Relaxed point defects in KHgSbS3 (C2/c)

Each is one defect in a periodic cell, named by the atoms that it adds and removes. Nearby atoms may have rearranged, and its site needn't be the most stable one. Unless it was free, the lattice is the bulk crystal's, which may come from another functional.

S in place of one Hg atom (Hg15K16S49Sb16, charge +2), relaxed in r2SCAN+rVV10:
96
Lattice="9.0158 -8.5815 -0.2021 9.0158 8.5815 -0.2021 4.6757 0 16.2816" pbc="T T T"
K 10.198 -1.448 1.016
K 14.62 2.825 0.963
K 5.506 2.603 1.094
K 10.041 7.017 1.062
Sb 14.764 -1.373 1.169
Sb 10.147 -5.575 1.345
Sb 5.993 -1.533 1.31
S 16.577 0.288 1.303
Sb 10.152 2.857 1.272
S 12.072 -4.017 1.429
S 12.835 0.158 1.376
S 11.993 4.49 1.441
S 8.281 -3.92 1.503
S 7.638 0.224 1.501
S 8.2 4.322 1.51
S 3.933 -0.289 1.773
S 14.814 -2.023 3.488
S 10.29 -6.356 3.59
S 10.249 2.191 3.61
S 6.238 -2.441 3.728
Hg 16.935 0.646 3.71
Hg 12.755 -3.855 3.755
Hg 12.421 0.391 3.774
S 7.934 -3.654 3.923
Hg 7.929 0.88 3.917
Hg 12.113 4.73 3.867
Hg 7.925 4.817 3.925
S 14.599 2.232 4.038
S 9.631 -2.442 4.123
Hg 3.433 0.4 4.073
S 10.065 6.555 4.147
S 5.613 2.194 4.223
S 11.931 -0.274 6.081
S 17.314 0.291 6.112
S 12.875 -4.08 6.18
S 12.804 4.562 6.189
S 7.578 -3.93 6.349
S 8.219 0.228 6.333
Sb 14.725 3 6.29
S 7.652 4.319 6.341
Sb 9.869 -1.52 6.543
S 3.026 0.153 6.474
Sb 10.108 7.209 6.465
K 14.838 -1.562 6.576
Sb 5.693 2.861 6.562
K 10.257 -5.759 6.672
K 10.351 2.612 6.745
K 5.665 -1.457 6.836
K 16.839 1.579 9.135
K 12.385 -2.785 9.221
Sb 17.032 -2.876 9.323
K 12.316 5.861 9.262
S 19.563 -0.02 9.427
Sb 12.516 1.38 9.401
K 7.864 1.508 9.411
Sb 12.504 -7.116 9.454
S 15.091 -4.384 9.513
S 14.349 -0.247 9.525
S 15.044 4.273 9.536
S 9.8 -4.468 9.648
Sb 7.98 -2.823 9.567
S 10.566 -0.121 9.58
S 9.828 4.045 9.664
S 5.295 -0.196 9.791
S 17.085 -2.185 11.614
S 12.552 -6.43 11.746
S 12.554 2.09 11.674
Hg 14.801 -4.775 11.946
S 8.038 -2.161 11.867
Hg 14.825 -0.621 11.935
Hg 19.285 -0.461 11.851
Hg 14.754 3.809 11.956
Hg 10.272 -4.927 12.065
Hg 10.269 -0.588 12.052
Hg 10.269 3.682 12.066
Hg 5.719 -0.626 12.196
S 16.993 2.154 12.17
S 12.495 -2.157 12.253
S 12.457 6.398 12.301
S 7.974 2.088 12.446
S 15.243 -0.191 14.342
S 19.004 -0.019 14.272
S 14.51 -4.311 14.364
S 14.46 4.198 14.387
S 10.743 -4.466 14.483
S 9.971 -0.124 14.521
Sb 17.052 1.47 14.462
S 10.709 4.047 14.469
Sb 12.565 -2.821 14.551
K 17.233 -2.718 14.649
S 6.19 -0.25 14.608
Sb 12.522 5.707 14.592
Sb 8.025 1.375 14.719
K 12.669 1.507 14.707
K 12.714 -7.006 14.775
K 8.152 -2.787 14.899

S in place of one Sb atom (Hg16K16S49Sb15, charge +1), loosely relaxed in r2SCAN+rVV10:
96
Lattice="9.0158 -8.5815 -0.2021 9.0158 8.5815 -0.2021 4.6757 0 16.2816" pbc="T T T"
K 14.55 2.737 0.954
K 10.028 7.016 1.049
K 10.033 -1.514 1.121
K 5.501 2.73 1.145
Sb 14.728 -1.448 1.197
S 12.764 0.028 1.333
S 16.528 0.235 1.326
Sb 10.176 2.874 1.278
Sb 10.176 -5.715 1.357
Sb 5.641 -1.452 1.394
S 7.469 0.197 1.429
S 12.012 4.503 1.407
S 11.995 -4.031 1.477
S 8.221 4.346 1.507
S 8.242 -4.175 1.579
S 3.712 0.069 1.624
S 14.781 -2.071 3.516
S 10.25 -6.404 3.634
S 10.231 2.198 3.599
S 5.716 -2.079 3.711
Hg 16.992 0.525 3.725
Hg 12.447 0.605 3.725
Hg 12.67 -3.841 3.809
Hg 7.906 0.738 3.813
Hg 12.423 4.938 3.813
Hg 7.71 -4.001 3.944
Hg 7.955 4.786 3.927
Hg 3.39 0.365 4.04
S 14.597 2.14 4.073
S 10.137 6.495 4.141
S 10.141 -2.147 4.339
S 5.68 2.147 4.262
S 10.201 -1.229 6.09
S 11.941 -0.065 6.13
S 17.375 0.196 6.131
S 12.929 -4.147 6.223
S 8.552 0.084 6.179
S 12.855 4.53 6.221
S 7.581 -4.305 6.363
Sb 14.623 2.832 6.386
S 7.668 4.354 6.35
S 3.138 0.042 6.463
Sb 10.195 7.135 6.458
K 14.828 -1.566 6.592
Sb 5.761 2.82 6.576
K 10.342 -5.857 6.693
K 10.355 2.751 6.712
K 5.882 -1.566 6.789
K 16.873 1.544 9.128
K 12.332 -2.721 9.193
K 12.37 5.851 9.233
Sb 17.023 -2.836 9.349
Sb 12.532 -7.127 9.446
S 19.598 -0.043 9.42
Sb 12.485 1.427 9.446
K 7.874 1.55 9.367
S 15.071 -4.333 9.523
Sb 8.016 -2.845 9.542
S 15.08 4.234 9.511
S 14.322 -0.208 9.553
S 10.549 -0.082 9.627
S 9.83 -4.505 9.659
S 9.827 4.09 9.667
S 5.334 -0.205 9.758
S 17.077 -2.166 11.644
S 12.577 -6.463 11.743
S 12.56 2.14 11.719
S 8.048 -2.189 11.839
Hg 19.291 -0.453 11.849
Hg 14.792 3.817 11.947
Hg 14.768 -4.756 11.959
Hg 14.78 -0.626 11.965
Hg 10.272 -4.902 12.068
Hg 10.262 -0.465 12.057
Hg 10.257 3.704 12.076
Hg 5.763 -0.616 12.168
S 16.979 2.119 12.17
S 12.475 -2.173 12.275
S 12.47 6.416 12.278
S 7.954 2.135 12.392
S 18.988 -0.047 14.275
S 14.478 -4.333 14.393
S 15.208 -0.206 14.377
S 14.468 4.232 14.375
S 10.711 -4.499 14.476
S 9.952 -0.056 14.477
Sb 17.033 1.443 14.466
S 10.701 4.093 14.479
Sb 12.53 -2.838 14.572
S 6.194 -0.212 14.577
Sb 12.529 5.742 14.57
K 17.182 -2.717 14.709
Sb 8.009 1.447 14.682
K 12.689 -7.02 14.796
K 12.666 1.548 14.757
K 8.166 -2.748 14.89

K in place of one Hg atom (Hg15K17S48Sb16, charge -1), loosely relaxed in r2SCAN+rVV10:
96
Lattice="9.0158 -8.5815 -0.2021 9.0158 8.5815 -0.2021 4.6757 0 16.2816" pbc="T T T"
S 8.283 -4.356 0.958
K 10.002 -1.604 1.049
K 14.538 2.7 0.961
K 10.03 7.013 1.052
Sb 10.245 -5.745 1.184
Sb 14.671 -1.447 1.22
K 5.536 2.743 1.162
S 16.507 0.191 1.306
Sb 10.19 2.841 1.327
S 12.046 -4.054 1.352
Sb 5.6 -1.419 1.44
S 12.733 0.06 1.429
S 12.016 4.486 1.421
S 7.475 0.185 1.507
S 8.239 4.341 1.507
S 3.678 0.132 1.561
S 10.176 -6.327 3.541
S 14.75 -2.119 3.516
S 10.229 2.18 3.623
S 5.601 -1.992 3.749
Hg 16.95 0.597 3.708
Hg 12.413 -3.615 3.783
Hg 12.461 0.506 3.848
Hg 12.46 4.972 3.837
K 7.933 -4.074 3.919
Hg 7.923 0.582 3.913
Hg 7.93 4.725 3.926
Hg 3.402 0.49 4.004
S 10.262 -1.991 4.095
S 14.705 2.254 4.094
S 10.131 6.467 4.118
S 5.636 2.184 4.219
S 17.385 0.188 6.111
S 12.862 -4.098 6.196
S 12.179 0.124 6.29
S 8.385 0.183 6.313
S 7.621 4.338 6.346
S 12.832 4.524 6.267
Sb 10.253 -1.43 6.405
S 3.129 0.058 6.424
Sb 10.203 7.133 6.415
Sb 5.668 2.836 6.517
Sb 14.628 2.828 6.452
K 14.848 -1.57 6.586
K 10.34 -5.884 6.675
K 10.326 2.738 6.682
K 5.861 -1.609 6.796
S 7.576 -4.364 6.88
K 16.859 1.631 9.093
K 12.352 -2.71 9.184
K 12.347 5.867 9.233
Sb 17.079 -2.811 9.316
K 7.853 1.556 9.28
S 15.105 -4.302 9.413
S 19.569 -0.04 9.416
Sb 12.526 -7.144 9.452
Sb 7.929 -2.926 9.536
Sb 12.498 1.448 9.478
S 14.343 -0.179 9.561
S 10.552 -0.058 9.621
S 9.827 -4.491 9.675
S 9.842 4.082 9.656
S 14.991 4.197 9.695
S 5.331 -0.225 9.754
S 17.076 -2.157 11.615
S 12.572 -6.448 11.723
Hg 14.792 -4.682 11.81
Hg 19.288 -0.434 11.844
S 12.546 2.071 11.793
S 8.057 -2.219 11.87
Hg 14.711 -0.645 11.977
Hg 10.267 -4.787 12.066
Hg 10.27 -0.561 12.052
Hg 10.272 3.583 12.067
Hg 14.761 3.896 12.096
S 12.473 -2.217 12.247
Hg 5.831 -0.647 12.156
S 16.97 2.128 12.195
S 7.983 2.077 12.331
S 12.472 6.422 12.302
S 14.556 -4.385 14.211
S 18.997 -0.045 14.271
S 15.21 -0.226 14.381
S 10.708 -4.49 14.457
S 9.978 -0.059 14.481
Sb 17.032 1.439 14.469
S 10.696 4.081 14.481
S 14.444 4.277 14.491
Sb 12.608 -2.922 14.584
S 6.194 -0.178 14.575
Sb 8.039 1.452 14.645
Sb 12.475 5.772 14.602
K 17.203 -2.72 14.677
K 12.69 -6.954 14.817
K 12.681 1.551 14.838
K 8.179 -2.714 14.928

K in place of one Sb atom (Hg16K17S48Sb15, charge -2), loosely relaxed in r2SCAN+rVV10:
96
Lattice="9.0158 -8.5815 -0.2021 9.0158 8.5815 -0.2021 4.6757 0 16.2816" pbc="T T T"
K 10.03 -1.656 0.976
K 14.527 2.704 0.983
K 10.022 7.032 1.111
Sb 14.609 -1.436 1.217
K 5.532 2.697 1.179
Sb 10.196 -5.728 1.259
S 16.483 0.162 1.256
Sb 10.193 2.831 1.296
S 8.22 -4.311 1.439
S 12.028 -4.13 1.378
Sb 5.716 -1.449 1.432
S 8.23 4.337 1.447
S 12.009 4.504 1.366
S 12.684 0.077 1.508
S 3.735 0.001 1.57
S 7.546 0.202 1.577
S 14.703 -2.187 3.467
S 10.219 -6.443 3.569
S 10.248 2.216 3.569
S 5.74 -2.217 3.682
Hg 16.901 0.737 3.68
Hg 12.426 4.813 3.803
Hg 12.142 -3.433 3.908
S 10.113 -1.898 3.947
Hg 7.885 4.701 3.884
Hg 8.202 -3.544 3.972
Hg 12.387 0.32 3.982
Hg 7.964 0.442 4.009
Hg 3.462 0.607 4.021
S 14.775 2.287 3.972
S 10.134 6.411 4.11
S 5.422 2.356 4.173
S 17.372 0.17 6.096
S 12.892 4.448 6.208
S 12.767 -4.004 6.287
Sb 14.706 2.77 6.296
S 7.549 4.4 6.322
S 7.703 -4.216 6.386
S 12.462 0.441 6.38
S 7.908 0.584 6.383
Sb 10.168 7.105 6.387
K 14.799 -1.553 6.488
S 3.123 -0.009 6.453
Sb 5.65 2.816 6.496
K 10.351 -5.92 6.61
K 10.265 2.724 6.578
K 5.835 -1.619 6.701
K 10.092 -1.638 6.886
K 16.868 1.609 9.016
K 12.355 5.884 9.125
Sb 17.077 -2.885 9.335
K 12.496 -2.808 9.284
K 7.893 1.519 9.321
Sb 12.525 -7.148 9.424
S 19.569 -0.041 9.415
Sb 12.538 1.397 9.403
S 15.144 -4.402 9.531
S 15.031 4.222 9.538
S 9.835 -4.451 9.618
Sb 7.947 -2.859 9.581
S 14.389 -0.231 9.563
S 9.89 4.044 9.648
S 10.611 -0.132 9.652
S 5.329 -0.218 9.77
S 17.114 -2.205 11.634
S 12.568 -6.447 11.72
Hg 19.282 -0.457 11.83
S 12.592 2.036 11.753
Hg 14.822 -4.73 11.945
S 8.047 -2.181 11.874
Hg 10.29 -4.872 12.022
Hg 14.797 -0.595 11.961
Hg 10.34 3.619 12.049
Hg 14.737 3.82 11.954
Hg 10.314 -0.455 12.079
S 16.987 2.129 12.142
Hg 5.755 -0.617 12.177
S 12.489 -2.194 12.31
S 12.465 6.388 12.261
S 7.995 2.095 12.395
S 19 -0.066 14.253
S 14.494 -4.379 14.352
S 15.224 -0.222 14.36
Sb 17.054 1.428 14.431
S 14.489 4.251 14.37
S 10.693 -4.523 14.451
S 10.001 -0.066 14.49
S 10.721 4.06 14.465
Sb 12.537 -2.896 14.607
S 6.196 -0.218 14.584
Sb 12.526 5.732 14.572
K 17.205 -2.759 14.717
Sb 8.037 1.42 14.694
K 12.678 -7.023 14.826
K 12.714 1.57 14.873
K 8.192 -2.708 14.952

Hg in place of one K atom (Hg17K15S48Sb16, charge +1), loosely relaxed in r2SCAN+rVV10:
96
Lattice="9.0158 -8.5815 -0.2021 9.0158 8.5815 -0.2021 4.6757 0 16.2816" pbc="T T T"
K 14.519 2.716 0.897
K 10.005 -1.594 1.035
K 10 6.996 1.045
Sb 14.693 -1.397 1.101
Sb 10.044 -5.758 1.337
S 16.506 0.228 1.272
K 5.516 2.747 1.318
Sb 10.288 2.811 1.285
S 11.922 -4.191 1.397
S 12.721 0.035 1.363
S 12.041 4.537 1.413
S 8.155 -4.187 1.53
Sb 5.639 -1.388 1.455
S 8.293 4.228 1.451
S 7.503 0.23 1.57
S 3.675 0.092 1.711
S 14.771 -2.393 3.312
S 10.297 2.19 3.624
S 10.11 -6.401 3.672
Hg 16.898 0.787 3.692
Hg 12.361 -3.699 3.778
S 5.719 -2.063 3.753
Hg 12.43 0.643 3.752
Hg 12.467 4.911 3.811
Hg 7.854 -3.816 3.939
Hg 8.07 4.543 3.876
Hg 7.965 0.506 3.968
S 14.633 2.291 4.025
S 10.211 -2.108 4.137
Hg 3.278 0.303 4.124
S 10.047 6.443 4.113
S 5.576 2.02 4.395
Hg 14.664 -1.44 5.786
S 16.865 -0.097 6.091
S 13.144 -3.765 6.18
S 12.413 -0.002 6.201
S 12.882 4.605 6.225
S 8.554 0.204 6.348
S 7.744 4.323 6.301
S 7.644 -4.179 6.367
Sb 10.35 -1.466 6.432
Sb 14.688 2.935 6.364
Sb 9.932 6.992 6.426
S 2.765 0.048 6.521
Sb 5.761 2.924 6.593
K 10.482 -5.594 6.662
K 5.796 -1.348 6.759
K 10.453 2.718 6.756
K 16.91 1.572 9.053
K 12.488 -2.692 9.22
K 12.374 5.865 9.223
Sb 16.986 -2.866 9.352
S 19.572 -0.073 9.417
K 7.915 1.528 9.406
Sb 12.499 -7.148 9.458
Sb 8.024 -2.828 9.542
Sb 12.573 1.442 9.469
S 15.098 4.249 9.513
S 9.877 -4.452 9.634
S 15.085 -4.408 9.578
S 14.403 -0.194 9.558
S 10.626 -0.06 9.618
S 9.842 4.092 9.673
S 5.331 -0.187 9.759
S 17.072 -2.179 11.644
S 12.558 -6.461 11.741
S 8.069 -2.15 11.836
Hg 19.268 -0.509 11.839
S 12.585 2.129 11.758
Hg 14.805 3.788 11.944
Hg 10.287 -4.907 12.04
Hg 14.79 -4.765 12.013
Hg 14.787 -0.562 11.964
Hg 10.308 -0.511 12.06
S 16.998 2.101 12.138
Hg 10.282 3.711 12.08
Hg 5.771 -0.612 12.177
S 12.475 -2.189 12.277
S 12.495 6.411 12.28
S 7.98 2.141 12.433
S 18.974 -0.075 14.272
S 14.444 -4.354 14.435
S 15.201 -0.206 14.373
Sb 17.037 1.436 14.436
S 14.505 4.212 14.38
S 10.682 -4.519 14.462
S 9.993 -0.079 14.5
S 10.71 4.084 14.496
Sb 12.491 -2.854 14.572
S 6.201 -0.223 14.595
Sb 12.556 5.71 14.565
K 17.161 -2.77 14.679
Sb 8.045 1.41 14.706
K 12.665 -7.063 14.75
K 12.663 1.566 14.825
K 8.177 -2.733 14.891

Hg in place of one Sb atom (Hg17K16S48Sb15, charge -1), loosely relaxed in r2SCAN+rVV10:
96
Lattice="9.0158 -8.5815 -0.2021 9.0158 8.5815 -0.2021 4.6757 0 16.2816" pbc="T T T"
K 14.531 2.69 0.918
K 5.526 2.695 1.13
K 10.035 7.012 1.074
Sb 10.179 -5.714 1.242
Sb 14.688 -1.456 1.199
S 16.513 0.184 1.267
Sb 10.201 2.822 1.308
S 12.038 -4.113 1.356
Sb 5.689 -1.466 1.405
S 12.023 4.492 1.4
S 8.202 -4.276 1.452
S 12.76 0.051 1.471
S 8.24 4.323 1.493
K 10.057 -1.599 1.559
S 3.741 0.018 1.579
S 7.497 0.2 1.55
S 10.232 -6.501 3.507
S 14.805 -2.111 3.501
S 10.254 2.069 3.557
S 5.713 -2.115 3.711
Hg 16.944 0.641 3.679
Hg 12.599 -3.667 3.815
Hg 12.401 4.861 3.815
Hg 12.688 0.475 3.92
Hg 7.986 4.705 3.916
Hg 7.812 -3.818 3.951
Hg 3.426 0.488 4.005
Hg 7.655 0.657 3.989
S 14.76 2.326 3.992
S 10.15 6.494 4.122
S 5.49 2.354 4.205
S 10.19 -2.852 4.471
Hg 10.156 -0.902 5.927
S 17.404 0.267 6.093
S 12.831 4.503 6.217
S 12.983 -4.048 6.316
S 12.369 0.239 6.321
S 7.673 4.39 6.335
S 3.132 0.097 6.44
S 8.103 0.434 6.361
Sb 14.646 2.823 6.353
Sb 10.196 7.183 6.414
K 10.343 -5.647 6.483
S 7.54 -4.258 6.474
K 14.903 -1.546 6.583
K 10.326 2.708 6.63
Sb 5.722 2.869 6.559
K 5.833 -1.587 6.778
K 12.335 -2.662 9.121
K 16.884 1.589 9.051
K 12.35 5.845 9.203
K 7.846 1.556 9.32
Sb 12.501 -7.155 9.434
Sb 17.032 -2.851 9.359
S 19.565 -0.069 9.432
Sb 12.508 1.427 9.446
S 15.067 -4.332 9.514
Sb 7.997 -2.863 9.524
S 15.056 4.222 9.542
S 9.842 -4.493 9.64
S 14.356 -0.198 9.588
S 10.55 -0.073 9.602
S 9.831 4.069 9.656
S 5.317 -0.223 9.758
S 12.554 -6.48 11.733
S 17.075 -2.193 11.658
S 8.052 -2.198 11.835
S 12.549 2.093 11.759
Hg 14.751 -4.753 11.92
Hg 19.27 -0.474 11.857
Hg 10.279 -4.878 12.048
Hg 14.761 -0.617 11.998
Hg 10.286 -0.469 12.032
Hg 14.768 3.825 11.96
Hg 10.274 3.638 12.062
Hg 5.786 -0.644 12.156
S 16.969 2.096 12.165
S 12.475 -2.201 12.265
S 12.465 6.408 12.279
S 7.964 2.097 12.374
S 14.482 -4.39 14.341
S 18.976 -0.066 14.285
S 15.197 -0.231 14.415
S 14.471 4.229 14.382
S 10.699 -4.512 14.463
S 9.979 -0.082 14.461
Sb 17.021 1.425 14.46
S 10.687 4.078 14.477
Sb 12.554 -2.878 14.572
S 6.189 -0.228 14.576
Sb 12.517 5.72 14.567
K 17.147 -2.743 14.726
Sb 8.022 1.413 14.663
K 12.677 -7.033 14.801
K 12.679 1.547 14.819
K 8.171 -2.742 14.9

Sb in place of one S atom (Hg16K16S47Sb17, charge -1), loosely relaxed in r2SCAN+rVV10:
96
Lattice="9.0158 -8.5815 -0.2021 9.0158 8.5815 -0.2021 4.6757 0 16.2816" pbc="T T T"
K 10.016 -1.763 0.748
K 14.498 2.695 1.008
K 10.027 7.046 1.073
Sb 10.194 -5.807 1.227
Sb 14.612 -1.452 1.192
K 5.561 2.674 1.234
S 12.033 -4.209 1.273
S 16.463 0.17 1.283
Sb 10.185 2.836 1.333
S 8.201 -4.396 1.352
Sb 5.712 -1.473 1.397
S 12.671 0.033 1.39
S 11.993 4.5 1.383
S 7.552 0.147 1.493
S 8.239 4.335 1.487
S 3.755 0.011 1.597
S 14.725 -2.199 3.465
S 10.23 -6.455 3.554
S 5.719 -2.219 3.673
Hg 16.958 0.619 3.676
S 10.235 2.294 3.669
Hg 12.291 -3.43 3.797
Hg 12.396 4.904 3.812
Hg 8.098 -3.61 3.875
Hg 12.373 0.519 3.894
Hg 7.939 4.73 3.923
Sb 10.128 -1.805 4.033
Hg 3.415 0.488 4.015
Hg 7.991 0.631 3.964
S 14.584 2.09 4.058
S 10.125 6.48 4.113
S 5.691 2.091 4.273
S 17.365 0.201 6.1
S 12.92 -4.159 6.227
S 12.845 4.512 6.223
S 7.567 -4.331 6.345
S 12.128 0.111 6.436
Sb 14.64 2.816 6.352
S 7.64 4.366 6.353
Sb 10.177 7.142 6.412
K 14.81 -1.564 6.499
S 3.12 0.044 6.451
S 8.34 0.285 6.488
K 10.33 -5.825 6.589
Sb 5.716 2.82 6.572
K 5.855 -1.574 6.703
Sb 10.159 -1.349 6.738
K 10.329 2.759 6.742
K 16.868 1.585 9.058
K 12.374 -2.724 9.183
K 12.371 5.864 9.198
Sb 17.056 -2.848 9.341
Sb 12.524 -7.14 9.432
S 19.581 -0.048 9.409
K 7.84 1.575 9.402
S 15.087 -4.321 9.518
Sb 7.986 -2.852 9.524
S 14.344 -0.202 9.539
Sb 12.535 1.473 9.468
S 9.827 -4.493 9.623
S 15.063 4.229 9.567
S 10.576 0.01 9.724
S 9.861 4.077 9.692
S 5.324 -0.221 9.752
S 17.091 -2.143 11.621
S 12.579 -6.465 11.728
S 8.074 -2.163 11.823
Hg 19.306 -0.441 11.831
S 12.616 2.103 11.795
Hg 14.778 -4.703 11.928
Hg 14.763 -0.594 11.93
Hg 10.27 -4.9 12.016
Hg 14.784 3.83 11.991
Hg 10.294 -0.412 12.125
Hg 10.332 3.664 12.091
Hg 5.774 -0.628 12.155
S 16.98 2.108 12.151
S 12.441 -2.188 12.25
S 12.479 6.388 12.281
S 7.978 2.165 12.434
S 14.453 -4.347 14.338
S 15.217 -0.22 14.322
S 18.994 -0.072 14.252
S 10.656 -4.537 14.433
Sb 17.048 1.426 14.444
S 14.505 4.24 14.418
Sb 12.473 -2.891 14.54
S 9.969 -0.044 14.531
S 10.736 4.058 14.509
K 17.208 -2.791 14.638
S 6.177 -0.212 14.566
Sb 12.542 5.725 14.583
Sb 8.002 1.441 14.715
K 12.662 -7.006 14.826
K 8.177 -2.708 14.905
K 12.702 1.552 14.861

Sb in place of one K atom (Hg16K15S48Sb17, charge +2), relaxed in r2SCAN+rVV10:
96
Lattice="9.0158 -8.5815 -0.2021 9.0158 8.5815 -0.2021 4.6757 0 16.2816" pbc="T T T"
K 14.525 2.782 0.892
K 10.038 -1.569 0.998
K 9.995 7.034 1.038
Sb 14.663 -1.257 1.207
K 5.519 2.714 1.218
Sb 10.082 -5.725 1.286
S 16.507 0.294 1.289
Sb 10.262 2.842 1.284
S 11.967 -4.15 1.364
Sb 5.667 -1.402 1.425
S 12.701 0.145 1.411
S 8.259 4.262 1.434
S 12.021 4.556 1.41
S 8.192 -4.168 1.523
S 7.518 0.227 1.547
S 3.701 0.08 1.658
S 10.19 -6.364 3.634
S 14.707 -2.246 3.572
S 10.255 2.252 3.641
S 5.734 -2.048 3.738
Hg 16.973 0.919 3.707
Hg 12.168 -3.693 3.772
Hg 12.381 0.722 3.823
Hg 8.146 4.682 3.839
Hg 12.531 4.892 3.798
Hg 7.847 -3.815 3.927
Hg 7.976 0.487 3.938
S 14.655 2.263 4.031
S 10.14 -2.051 4.133
Hg 3.359 0.299 4.061
S 10.133 6.444 4.121
S 5.629 2.118 4.32
Sb 14.802 -1.826 6.027
S 17.037 -0.065 6.062
S 12.926 -3.919 6.178
S 12.431 -0.111 6.191
S 12.899 4.565 6.219
S 8.532 0.26 6.331
S 7.545 4.599 6.274
S 7.656 -4.197 6.351
Sb 14.711 2.911 6.377
Sb 10.08 7.051 6.434
Sb 10.298 -1.453 6.45
S 2.939 0.056 6.466
Sb 5.694 2.895 6.54
K 10.332 -5.818 6.736
K 10.39 2.806 6.744
K 5.854 -1.443 6.781
K 16.879 1.507 9.123
K 12.4 5.848 9.248
K 12.416 -2.759 9.28
Sb 17.016 -2.835 9.353
S 19.586 -0.073 9.44
Sb 12.542 1.396 9.434
K 7.898 1.534 9.416
Sb 12.509 -7.159 9.468
S 15.099 -4.36 9.536
Sb 8.018 -2.859 9.548
S 14.361 -0.252 9.518
S 15.097 4.21 9.518
S 9.843 -4.506 9.649
S 10.584 -0.087 9.599
S 9.842 4.099 9.661
S 5.342 -0.2 9.754
S 17.076 -2.155 11.642
S 12.568 -6.445 11.74
S 12.589 2.102 11.719
S 8.065 -2.172 11.837
Hg 14.759 -0.599 11.942
Hg 19.299 -0.566 11.893
Hg 14.828 3.755 11.946
Hg 14.778 -4.784 11.977
Hg 10.278 -0.507 12.049
Hg 10.258 -4.906 12.057
Hg 10.312 3.683 12.06
Hg 5.784 -0.602 12.163
S 17.035 2.036 12.17
S 12.465 -2.169 12.286
S 12.495 6.408 12.287
S 7.973 2.162 12.416
S 14.436 -4.356 14.411
S 15.205 -0.237 14.36
S 18.97 -0.126 14.371
S 14.512 4.189 14.371
S 10.673 -4.507 14.462
S 9.967 -0.061 14.487
Sb 17.028 1.406 14.476
S 10.724 4.059 14.48
Sb 12.492 -2.854 14.574
K 17.165 -2.815 14.637
S 6.186 -0.208 14.576
Sb 12.563 5.685 14.567
K 12.643 -7.057 14.734
Sb 8.023 1.43 14.69
K 12.671 1.53 14.782
K 8.165 -2.721 14.887

Sb in place of one Hg atom (Hg15K16S48Sb17, charge +3), loosely relaxed in r2SCAN+rVV10:
96
Lattice="9.0158 -8.5815 -0.2021 9.0158 8.5815 -0.2021 4.6757 0 16.2816" pbc="T T T"
K 14.481 2.679 0.779
K 10.071 -1.451 0.934
K 10.017 6.96 1.02
K 5.483 2.7 1.12
Sb 14.723 -1.43 1.193
S 16.545 0.244 1.321
Sb 10.16 2.857 1.274
Sb 10.088 -5.545 1.362
S 8.126 -4.007 1.417
Sb 5.881 -1.471 1.395
S 12.773 0.101 1.411
S 12.012 4.493 1.414
S 11.98 -3.988 1.451
S 7.558 0.285 1.492
S 8.204 4.331 1.519
S 3.826 -0.129 1.746
S 14.789 -2.061 3.505
S 10.264 2.195 3.599
Hg 12.23 0.199 3.742
Hg 16.944 0.412 3.705
S 9.764 -5.799 3.787
Hg 12.643 -3.8 3.801
S 6.075 -2.221 3.766
S 15.128 2.783 3.841
Hg 12.221 4.775 3.824
Sb 7.939 -3.97 3.921
Hg 7.924 0.778 3.915
Hg 7.924 4.692 3.929
S 9.804 -2.219 4.075
Hg 3.632 0.188 4.122
S 10.092 6.516 4.134
S 5.594 2.195 4.241
S 12.031 -0.131 6.115
S 17.344 0.251 6.089
S 12.857 -4.08 6.209
S 12.899 4.591 6.167
S 8.299 0.289 6.336
Sb 14.788 3.034 6.264
S 7.649 4.324 6.34
S 7.74 -4.013 6.425
Sb 10.138 7.15 6.446
Sb 9.969 -1.47 6.45
S 3.088 0.084 6.453
K 14.861 -1.618 6.623
Sb 5.684 2.859 6.567
K 10.38 2.7 6.724
K 10.398 -5.905 6.856
K 5.797 -1.46 6.916
K 12.385 -2.772 9.221
K 16.878 1.527 9.159
Sb 17.028 -2.87 9.347
K 12.354 5.875 9.258
S 19.62 0.004 9.413
Sb 12.513 1.399 9.406
K 7.883 1.555 9.396
S 15.076 4.247 9.401
Sb 12.579 -7.11 9.483
S 14.343 -0.23 9.506
S 15.091 -4.356 9.569
Sb 8.015 -2.821 9.569
S 10.571 -0.106 9.607
S 9.82 -4.481 9.664
S 9.849 4.074 9.667
S 5.351 -0.198 9.82
S 17.099 -2.154 11.629
S 12.566 2.111 11.679
S 12.577 -6.422 11.77
S 8.021 -2.207 11.869
Hg 14.797 -0.643 11.909
Hg 19.287 -0.475 11.852
Hg 14.748 3.721 11.878
Hg 14.808 -4.855 12.028
Hg 10.27 -0.538 12.05
Hg 10.272 -4.871 12.064
S 16.971 2.158 12.145
Hg 10.272 3.743 12.065
S 12.511 -2.206 12.25
Hg 5.746 -0.643 12.225
S 12.448 6.426 12.286
S 7.965 2.112 12.439
S 15.19 -0.197 14.315
S 18.949 0.005 14.288
S 14.462 4.223 14.334
Sb 16.978 1.474 14.433
S 10.721 -4.479 14.466
S 14.475 -4.331 14.501
S 9.967 -0.111 14.491
S 10.692 4.073 14.465
Sb 12.524 -2.815 14.551
K 17.199 -2.708 14.649
S 6.197 -0.23 14.628
Sb 12.53 5.712 14.568
Sb 8.032 1.396 14.711
K 12.653 1.55 14.721
K 12.675 -7.055 14.751
K 8.151 -2.775 14.896
